Relaxed structures: Fd-3m LiGa(111) on C2/m Pt3Si(11-1)

7 cells of LiGa(111) on 4 of Pt3Si(11-1), with [12-3] along [1-10]; the film is strained by −2.0% and −4.6% in the plane and +0.6% along its normal. The learned potential PET-MAD placed the film on the substrate, for up to three pairs of terminations. DFT then relaxed up to 6 Å on each side of the interface, with the rest of the substrate held and the rest of the film rigid, and the same atoms of each slab alone.

The interface (56 Ga, 56 Li, 72 Pt and 24 Si atoms), relaxed in r2SCAN+rVV10:
208
Lattice="10.9789 0 0 5.3688 9.7327 0 0 0 40.32" pbc="T T F"
Pt 2.304 0.436 6.71
Pt 7.793 0.436 6.71
Pt 4.988 5.303 6.71
Pt 10.478 5.303 6.71
Pt 7.788 4.627 6.929
Pt 13.278 4.627 6.929
Pt 10.473 9.493 6.929
Pt 15.962 9.493 6.929
Si 6.675 2.482 6.976
Si 12.165 2.482 6.976
Si 9.36 7.348 6.976
Si 14.849 7.348 6.976
Pt 4.259 2.485 7.166
Pt 9.748 2.485 7.166
Pt 6.943 7.351 7.166
Pt 12.432 7.351 7.166
Si 3.747 4.311 8.778
Si 9.237 4.311 8.778
Si 6.432 9.178 8.778
Si 11.921 9.178 8.778
Pt 6.086 3.842 8.942
Pt 11.575 3.842 8.942
Pt 8.77 8.709 8.942
Pt 14.26 8.709 8.942
Pt 2.306 1.595 9.112
Pt 7.796 1.595 9.112
Pt 4.991 6.461 9.112
Pt 10.48 6.461 9.112
Pt 5.016 1.266 9.615
Pt 10.505 1.266 9.615
Pt 7.7 6.133 9.615
Pt 13.189 6.133 9.615
Pt 2.727 3.638 10.858
Pt 8.216 3.638 10.858
Pt 5.411 8.504 10.858
Pt 10.901 8.504 10.858
Pt 5.386 3.337 11.475
Pt 10.876 3.337 11.475
Pt 8.071 8.203 11.475
Pt 13.56 8.203 11.475
Si 3.914 0.581 11.552
Si 9.404 0.581 11.552
Si 6.599 5.447 11.552
Si 12.088 5.447 11.552
Pt 1.542 1.043 11.666
Pt 7.031 1.043 11.666
Pt 4.226 5.91 11.666
Pt 9.715 5.91 11.666
Pt 3.599 2.229 13.295
Pt 9.088 2.229 13.295
Pt 6.283 7.096 13.295
Pt 11.773 7.096 13.295
Si 6.715 2.692 13.41
Si 12.205 2.692 13.41
Si 9.4 7.558 13.41
Si 14.889 7.558 13.41
Pt 10.602 9.648 13.445
Pt 7.945 4.803 13.45
Pt 13.399 4.802 13.524
Pt 16.111 9.658 13.458
Pt 5.141 4.529 14.021
Pt 13.307 9.368 13.987
Pt 10.593 4.504 14.132
Pt 7.792 9.314 14.161
Pt 5.552 1.949 15.29
Pt 11.048 1.993 15.292
Pt 13.744 6.931 15.329
Pt 8.367 6.808 15.422
Pt 8.161 1.62 15.83
Si 3.859 3.775 15.819
Pt 5.55 6.563 15.793
Pt 2.784 1.669 15.912
Pt 11.03 6.66 15.899
Pt 7.255 4.233 15.986
Si 12.342 9 16.115
Pt 15.389 9.137 16.057
Pt 9.977 9.201 16.076
Pt 12.528 4.28 16.198
Si 6.833 8.58 16.242
Si 9.53 4.707 16.348
Pt 3.66 5.494 17.528
Si 9.591 1.174 17.567
Pt 0.936 0.667 17.721
Pt 5.287 3.217 17.755
Si 6.104 5.425 17.843
Si 12.313 6.103 17.846
Pt 10.682 3.235 17.876
Pt 13.63 8.099 17.945
Si 4.094 0.837 17.962
Pt 6.56 0.822 18.054
Pt 5.471 7.588 18.346
Pt 8.328 8.459 18.274
Pt 2.743 2.67 18.519
Pt 7.888 4.248 18.65
Pt 10.105 5.912 18.553
Li 10.93 8.316 18.672
Pt 8.779 1.828 19.62
Li 15.415 9.413 19.661
Li 7.401 6.539 19.764
Li 3.158 5.08 19.894
Li 2.076 0.717 19.953
Li 6.166 2.68 20.021
Li 10.049 3.962 20.203
Ga 13.284 7.662 20.421
Ga 6.962 0.255 20.551
Ga 11.547 5.852 20.747
Ga 4.819 7.17 20.79
Ga 8.668 8.455 20.823
Ga 3.677 2.818 20.872
Ga 10.812 1.653 21.145
Ga 7.71 4.394 21.145
Ga 12.394 3.576 21.722
Ga 4.648 0.654 21.786
Ga 5.242 4.863 21.768
Ga 9.322 6.27 21.93
Ga 6.102 9.068 21.922
Ga 8.415 2.111 22.124
Li 11.288 8.102 22.177
Li 14.406 9.239 22.308
Li 13.769 5.863 22.416
Li 6.901 6.723 22.617
Li 2.223 1.249 22.715
Li 5.973 2.639 22.754
Li 10.094 3.957 22.816
Li 3.606 3.278 23.52
Li 8.587 8.59 23.452
Li 6.867 0.316 23.633
Li 4.553 7.292 23.636
Li 10.739 1.565 23.727
Li 7.658 4.459 23.701
Li 11.502 5.907 23.69
Ga 4.516 0.824 24.537
Ga 5.256 4.951 24.535
Ga 13.089 7.748 24.549
Ga 12.31 3.567 24.559
Ga 9.163 6.346 24.619
Ga 6.075 9.115 24.573
Ga 8.424 2.151 24.651
Ga 2.17 1.257 25.445
Ga 6.074 2.648 25.445
Ga 9.978 4.038 25.445
Ga 13.881 5.428 25.445
Ga 6.806 6.819 25.445
Ga 10.71 8.209 25.445
Ga 14.614 9.6 25.445
Li 6.886 0.332 26.342
Li 10.79 1.722 26.342
Li 3.715 3.113 26.342
Li 7.618 4.503 26.342
Li 11.522 5.894 26.342
Li 4.447 7.284 26.342
Li 8.351 8.674 26.342
Li 4.528 0.794 27.233
Li 8.432 2.185 27.233
Li 12.335 3.575 27.233
Li 5.26 4.965 27.233
Li 9.164 6.356 27.233
Li 13.068 7.746 27.233
Li 5.993 9.137 27.233
Ga 2.169 1.259 28.13
Ga 6.072 2.649 28.13
Ga 9.976 4.04 28.13
Ga 13.88 5.43 28.13
Ga 6.805 6.821 28.13
Ga 10.709 8.211 28.13
Ga 14.613 9.601 28.13
Ga 6.879 0.345 28.997
Ga 10.783 1.735 28.997
Ga 3.708 3.126 28.997
Ga 7.612 4.516 28.997
Ga 11.515 5.907 28.997
Ga 4.44 7.297 28.997
Ga 8.344 8.687 28.997
Li 4.51 0.83 29.921
Li 8.414 2.22 29.921
Li 12.318 3.61 29.921
Li 5.243 5.001 29.921
Li 9.147 6.391 29.921
Li 13.05 7.782 29.921
Li 5.975 9.172 29.921
Li 2.139 1.31 30.865
Li 6.043 2.701 30.865
Li 9.947 4.091 30.865
Li 13.85 5.481 30.865
Li 6.775 6.872 30.865
Li 10.679 8.262 30.865
Li 14.583 9.653 30.865
Ga 6.846 0.398 31.828
Ga 10.75 1.788 31.828
Ga 3.675 3.179 31.828
Ga 7.579 4.569 31.828
Ga 11.483 5.96 31.828
Ga 4.408 7.35 31.828
Ga 8.311 8.74 31.828
Ga 4.483 0.873 32.554
Ga 8.386 2.264 32.554
Ga 12.29 3.654 32.554
Ga 5.215 5.044 32.554
Ga 9.119 6.435 32.554
Ga 13.023 7.825 32.554
Ga 5.948 9.215 32.554
Li 2.114 1.358 33.65
Li 6.018 2.749 33.65
Li 9.921 4.139 33.65
Li 13.825 5.529 33.65
Li 6.75 6.92 33.65
Li 10.654 8.31 33.65
Li 14.558 9.701 33.65

The strained slab of Fd-3m LiGa(111) alone (56 Ga and 56 Li atoms), relaxed in r2SCAN+rVV10:
112
Lattice="10.9789 0 0 5.3688 9.7327 0 0 0 26.88" pbc="T T F"
Li 2.249 1.161 6.459
Li 6.154 2.551 6.459
Li 10.058 3.941 6.459
Li 2.982 5.332 6.459
Li 6.886 6.722 6.459
Li 10.79 8.112 6.459
Li 14.695 9.504 6.458
Ga 6.952 0.252 7.616
Ga 10.856 1.643 7.618
Ga 3.78 3.033 7.616
Ga 7.685 4.423 7.617
Ga 11.588 5.814 7.617
Ga 4.513 7.204 7.617
Ga 8.417 8.594 7.617
Ga 4.577 0.718 8.336
Ga 8.48 2.108 8.337
Ga 12.385 3.498 8.337
Ga 5.309 4.889 8.334
Ga 9.213 6.279 8.337
Ga 13.117 7.67 8.336
Ga 6.042 9.06 8.336
Li 2.208 1.199 9.306
Li 6.111 2.591 9.306
Li 10.016 3.98 9.306
Li 13.92 5.371 9.305
Li 6.844 6.76 9.306
Li 10.748 8.152 9.306
Li 14.652 9.541 9.305
Li 6.913 0.297 10.298
Li 10.816 1.687 10.3
Li 3.741 3.078 10.299
Li 7.645 4.468 10.299
Li 11.549 5.858 10.299
Li 4.474 7.249 10.299
Li 8.377 8.639 10.299
Ga 4.538 0.784 11.232
Ga 8.442 2.175 11.233
Ga 12.346 3.565 11.233
Ga 5.271 4.956 11.232
Ga 9.175 6.346 11.233
Ga 13.078 7.737 11.233
Ga 6.003 9.127 11.233
Ga 2.169 1.26 12.105
Ga 6.073 2.651 12.105
Ga 9.977 4.041 12.105
Ga 13.881 5.431 12.105
Ga 6.806 6.822 12.105
Ga 10.709 8.212 12.105
Ga 14.613 9.602 12.105
Li 6.885 0.335 13.002
Li 10.789 1.725 13.002
Li 3.714 3.116 13.002
Li 7.617 4.506 13.002
Li 11.521 5.896 13.002
Li 4.446 7.287 13.002
Li 8.35 8.677 13.002
Li 4.527 0.797 13.893
Li 8.431 2.188 13.893
Li 12.335 3.578 13.893
Li 5.26 4.968 13.893
Li 9.163 6.359 13.893
Li 13.067 7.749 13.893
Li 5.992 9.139 13.893
Ga 2.168 1.262 14.79
Ga 6.072 2.652 14.79
Ga 9.976 4.043 14.79
Ga 13.879 5.433 14.79
Ga 6.804 6.823 14.79
Ga 10.708 8.214 14.79
Ga 14.612 9.604 14.79
Ga 6.878 0.348 15.657
Ga 10.782 1.738 15.657
Ga 3.707 3.129 15.657
Ga 7.611 4.519 15.657
Ga 11.514 5.909 15.657
Ga 4.439 7.3 15.657
Ga 8.343 8.69 15.657
Li 4.51 0.833 16.581
Li 8.413 2.223 16.581
Li 12.317 3.613 16.581
Li 5.242 5.004 16.581
Li 9.146 6.394 16.581
Li 13.05 7.784 16.581
Li 5.975 9.175 16.581
Li 2.138 1.313 17.526
Li 6.042 2.704 17.526
Li 9.946 4.094 17.526
Li 13.85 5.484 17.526
Li 6.774 6.875 17.526
Li 10.678 8.265 17.526
Li 14.582 9.655 17.526
Ga 6.846 0.401 18.488
Ga 10.749 1.791 18.488
Ga 3.674 3.182 18.488
Ga 7.578 4.572 18.488
Ga 11.482 5.963 18.488
Ga 4.407 7.353 18.488
Ga 8.311 8.743 18.488
Ga 4.482 0.876 19.215
Ga 8.386 2.266 19.215
Ga 12.29 3.657 19.215
Ga 5.215 5.047 19.215
Ga 9.118 6.438 19.215
Ga 13.022 7.828 19.215
Ga 5.947 9.218 19.215
Li 2.113 1.361 20.311
Li 6.017 2.752 20.311
Li 9.921 4.142 20.311
Li 13.825 5.532 20.311
Li 6.749 6.923 20.311
Li 10.653 8.313 20.311
Li 14.557 9.704 20.311

The interface (56 Ga, 56 Li, 72 Pt and 24 Si atoms), relaxed in r2SCAN+rVV10:
208
Lattice="10.9789 0 0 5.3688 9.7327 0 0 0 40.32" pbc="T T F"
Pt 0.743 0.55 6.758
Pt 6.232 0.55 6.758
Pt 3.427 5.416 6.758
Pt 8.917 5.416 6.758
Si 3.998 1.022 6.891
Si 9.487 1.022 6.891
Si 6.682 5.888 6.891
Si 12.172 5.888 6.891
Pt 5.319 3.171 7.08
Pt 10.809 3.171 7.08
Pt 8.004 8.038 7.08
Pt 13.493 8.038 7.08
Pt 2.534 2.888 7.231
Pt 8.023 2.888 7.231
Pt 5.218 7.754 7.231
Pt 10.708 7.754 7.231
Pt 2.672 0.453 8.757
Pt 8.162 0.453 8.757
Pt 5.357 5.32 8.757
Pt 10.846 5.32 8.757
Si 6.566 2.346 9.078
Si 12.055 2.346 9.078
Si 9.25 7.213 9.078
Si 14.739 7.213 9.078
Pt 5.412 0.145 9.312
Pt 10.901 0.145 9.312
Pt 8.096 5.011 9.312
Pt 13.586 5.011 9.312
Pt 4.169 2.687 9.573
Pt 9.658 2.687 9.573
Pt 6.853 7.553 9.573
Pt 12.343 7.553 9.573
Pt 6.249 3.845 11.015
Pt 11.739 3.845 11.015
Pt 8.934 8.712 11.015
Pt 14.423 8.712 11.015
Pt 2.315 1.568 11.267
Pt 7.804 1.568 11.267
Si 3.87 4.335 11.265
Si 9.359 4.335 11.265
Pt 4.999 6.434 11.267
Pt 10.489 6.434 11.267
Si 6.554 9.202 11.265
Si 12.044 9.202 11.265
Pt 5.026 1.307 11.836
Pt 10.515 1.307 11.836
Pt 7.71 6.173 11.836
Pt 13.199 6.173 11.836
Pt 2.685 3.602 13.121
Pt 8.174 3.602 13.121
Pt 5.369 8.469 13.121
Pt 10.858 8.469 13.121
Pt 10.866 3.314 13.606
Si 11.951 5.449 13.615
Pt 13.6 8.269 13.575
Pt 5.404 3.347 13.651
Pt 8.02 8.222 13.698
Si 3.938 0.545 13.784
Si 9.396 0.636 13.775
Si 6.586 5.462 13.763
Pt 1.542 1.01 13.883
Pt 7.018 1.033 13.924
Pt 4.247 5.946 13.87
Pt 9.646 6.008 13.861
Pt 11.932 7.105 15.306
Pt 3.648 2.167 15.505
Pt 9.059 2.262 15.544
Si 12.299 2.692 15.512
Si 6.768 2.735 15.608
Pt 13.454 4.766 15.61
Pt 7.909 5.108 15.734
Pt 5.988 7.142 15.665
Si 14.551 7.669 15.68
Pt 10.534 9.516 15.734
Si 9.135 7.495 15.777
Pt 15.972 9.682 15.752
Pt 10.654 4.572 16.012
Pt 5.209 4.473 16.207
Pt 7.712 9.299 16.469
Pt 13.236 9.486 16.792
Pt 11.249 2.042 17.396
Pt 5.721 1.903 17.462
Pt 13.427 6.74 17.574
Pt 10.496 6.76 17.607
Si 3.353 4.443 17.822
Si 6.042 8.083 17.84
Si 9.566 4.013 17.996
Pt 3.044 2.14 18.21
Pt 8.452 1.931 18.315
Pt 7.235 4.289 18.277
Pt 5.041 5.976 18.541
Pt 7.942 6.962 18.482
Si 11.938 8.49 18.473
Pt 9.729 9.377 18.469
Pt 11.853 4.516 18.586
Pt 15.535 9.616 18.615
Li 1.754 0.209 19.177
Li 6.281 1.077 19.781
Li 10.553 2.325 19.827
Li 14.398 7.734 19.751
Li 10.708 6.561 20.034
Li 2.89 3.838 20.174
Li 6.859 5.475 20.307
Ga 3.749 1.462 20.553
Ga 7.78 3.075 20.574
Ga 8.333 7.325 20.891
Ga 10.83 0.012 20.995
Ga 11.564 4.367 21.049
Ga 4.496 5.744 20.993
Ga 12.291 8.52 21
Ga 8.482 0.714 21.487
Ga 5.312 3.372 21.553
Ga 9.939 9.042 21.671
Ga 1.437 2.018 21.777
Ga 9.168 4.888 21.789
Ga 13.113 6.218 21.848
Ga 6.008 7.554 21.944
Li 7.565 9.463 22.487
Li 6.15 1.112 22.555
Li 10.016 2.505 22.567
Li 14.584 8.181 22.602
Li 2.974 3.93 22.73
Li 10.731 6.747 22.661
Li 6.777 5.249 22.786
Li 3.751 1.569 23.371
Li 7.658 2.973 23.394
Li 8.352 7.193 23.533
Li 10.815 0.217 23.598
Li 11.528 4.404 23.631
Li 4.451 5.852 23.638
Li 12.248 8.586 23.651
Ga 5.269 3.465 24.433
Ga 8.43 0.73 24.483
Ga 1.384 2.086 24.483
Ga 9.144 4.875 24.484
Ga 13.067 6.278 24.517
Ga 9.879 9.063 24.502
Ga 6.01 7.662 24.56
Ga 6.068 1.184 25.382
Ga 9.972 2.575 25.382
Ga 2.896 3.965 25.382
Ga 6.8 5.356 25.382
Ga 10.704 6.746 25.382
Ga 14.608 8.136 25.382
Ga 7.533 9.527 25.382
Li 10.783 0.259 26.279
Li 3.708 1.649 26.279
Li 7.612 3.04 26.279
Li 11.516 4.43 26.279
Li 4.441 5.821 26.279
Li 8.345 7.211 26.279
Li 12.248 8.601 26.279
Li 8.425 0.721 27.17
Li 1.35 2.112 27.17
Li 5.254 3.502 27.17
Li 9.158 4.892 27.17
Li 13.062 6.283 27.17
Li 5.987 7.673 27.17
Li 9.89 9.064 27.17
Ga 6.066 1.186 28.067
Ga 9.97 2.576 28.067
Ga 2.895 3.967 28.067
Ga 6.799 5.357 28.067
Ga 10.703 6.747 28.067
Ga 14.607 8.138 28.067
Ga 7.531 9.528 28.067
Ga 10.777 0.272 28.934
Ga 3.702 1.662 28.934
Ga 7.605 3.053 28.934
Ga 11.509 4.443 28.934
Ga 4.434 5.833 28.934
Ga 8.338 7.224 28.934
Ga 12.242 8.614 28.934
Li 8.408 0.756 29.858
Li 1.333 2.147 29.858
Li 5.237 3.537 29.858
Li 9.141 4.928 29.858
Li 13.044 6.318 29.858
Li 5.969 7.708 29.858
Li 9.873 9.099 29.858
Li 6.037 1.237 30.803
Li 9.94 2.628 30.803
Li 2.865 4.018 30.803
Li 6.769 5.408 30.803
Li 10.673 6.799 30.803
Li 14.577 8.189 30.803
Li 7.502 9.58 30.803
Ga 10.744 0.325 31.765
Ga 3.669 1.716 31.765
Ga 7.573 3.106 31.765
Ga 11.477 4.496 31.765
Ga 4.402 5.887 31.765
Ga 8.305 7.277 31.765
Ga 12.209 8.667 31.765
Ga 8.38 0.8 32.492
Ga 1.305 2.19 32.492
Ga 5.209 3.581 32.492
Ga 9.113 4.971 32.492
Ga 13.017 6.362 32.492
Ga 5.942 7.752 32.492
Ga 9.845 9.142 32.492
Li 6.012 1.285 33.588
Li 9.915 2.676 33.588
Li 2.84 4.066 33.588
Li 6.744 5.456 33.588
Li 10.648 6.847 33.588
Li 14.552 8.237 33.588
Li 7.477 9.628 33.588
